Relaxed structures: Fm-3m RbI(100) on Ibam Ba2ZnSb2(010)

2 cells of RbI(100) on 1 of Ba2ZnSb2(010), with [010] along [001]; the film is strained by −1.5% and −4.7% in the plane and +0.4% along its normal. The learned potential PET-MAD placed the film on the substrate, for up to three pairs of terminations. DFT then relaxed up to 6 Å on each side of the interface, with the rest of the substrate held and the rest of the film rigid, and the same atoms of each slab alone.

The interface (16 Ba, 10 I, 10 Rb, 16 Sb and 8 Zn atoms), relaxed in r2SCAN+rVV10:
60
Lattice="6.9684 0 0 0 7.2047 0 0 0 57.6" pbc="T T F"
Ba 3.49 1.533 7.188
Ba 0.003 5.69 7.187
Sb 0.005 2.134 7.533
Sb 3.488 5.096 7.533
Zn 1.747 3.612 9.104
Zn 5.229 3.614 9.105
Sb 3.49 2.128 10.621
Sb 0.005 5.089 10.623
Ba 0.007 1.453 11.032
Ba 3.486 5.762 11.035
Ba 3.484 2.139 14.203
Ba 0 5.066 14.203
Sb 0 1.48 14.576
Sb 3.484 5.725 14.576
Zn 1.742 0 16.142
Zn 5.226 0 16.142
Sb 3.484 1.48 17.707
Sb 0 5.725 17.707
Ba 0 2.139 18.081
Ba 3.484 5.066 18.081
Ba 3.484 1.464 21.29
Ba 0 5.741 21.29
Sb 0 2.123 21.663
Sb 3.484 5.082 21.663
Zn 1.742 3.602 23.229
Zn 5.226 3.602 23.229
Sb 3.484 2.123 24.794
Sb 0 5.082 24.794
Ba 0 1.464 25.168
Ba 3.484 5.741 25.168
Ba 3.467 2.123 28.389
Ba 6.951 5.062 28.388
Sb 6.95 1.458 28.735
Sb 3.466 5.727 28.734
Zn 1.723 7.195 30.304
Zn 5.207 7.193 30.304
Sb 3.464 1.475 31.882
Sb 6.948 5.706 31.881
Ba 6.947 2.075 32.198
Ba 3.463 5.105 32.196
Rb 3.441 1.54 35.653
Rb 6.926 5.617 35.656
I 6.925 2.015 35.759
I 3.441 5.142 35.756
I 3.403 1.685 39.351
Rb 6.888 1.833 39.406
Rb 3.403 5.288 39.405
I 6.888 5.437 39.352
Rb 3.39 1.746 43.047
I 6.874 1.746 43.047
I 3.39 5.349 43.047
Rb 6.874 5.349 43.047
I 3.397 1.756 46.713
Rb 6.88 1.755 46.722
Rb 3.396 5.357 46.722
I 6.881 5.358 46.713
Rb 3.39 1.755 50.368
I 6.872 1.758 50.404
I 3.388 5.361 50.404
Rb 6.874 5.357 50.368

The strained slab of Fm-3m RbI(100) alone (10 I and 10 Rb atoms), relaxed in r2SCAN+rVV10:
20
Lattice="6.9684 0 0 0 7.2047 0 0 0 28" pbc="T T F"
I 6.842 1.742 6.637
Rb 3.356 1.752 6.694
Rb 6.844 5.338 6.687
I 3.362 5.355 6.662
Rb 6.868 1.723 10.312
Rb 3.381 5.333 10.349
I 6.859 5.328 10.339
I 3.383 1.735 10.35
Rb 3.367 1.729 14.006
I 6.851 1.729 14.006
I 3.367 5.332 14.006
Rb 6.851 5.332 14.006
I 3.374 1.739 17.672
Rb 6.857 1.738 17.681
Rb 3.373 5.34 17.681
I 6.858 5.341 17.672
Rb 3.367 1.738 21.326
Rb 6.851 5.34 21.326
I 6.85 1.741 21.363
I 3.365 5.344 21.363
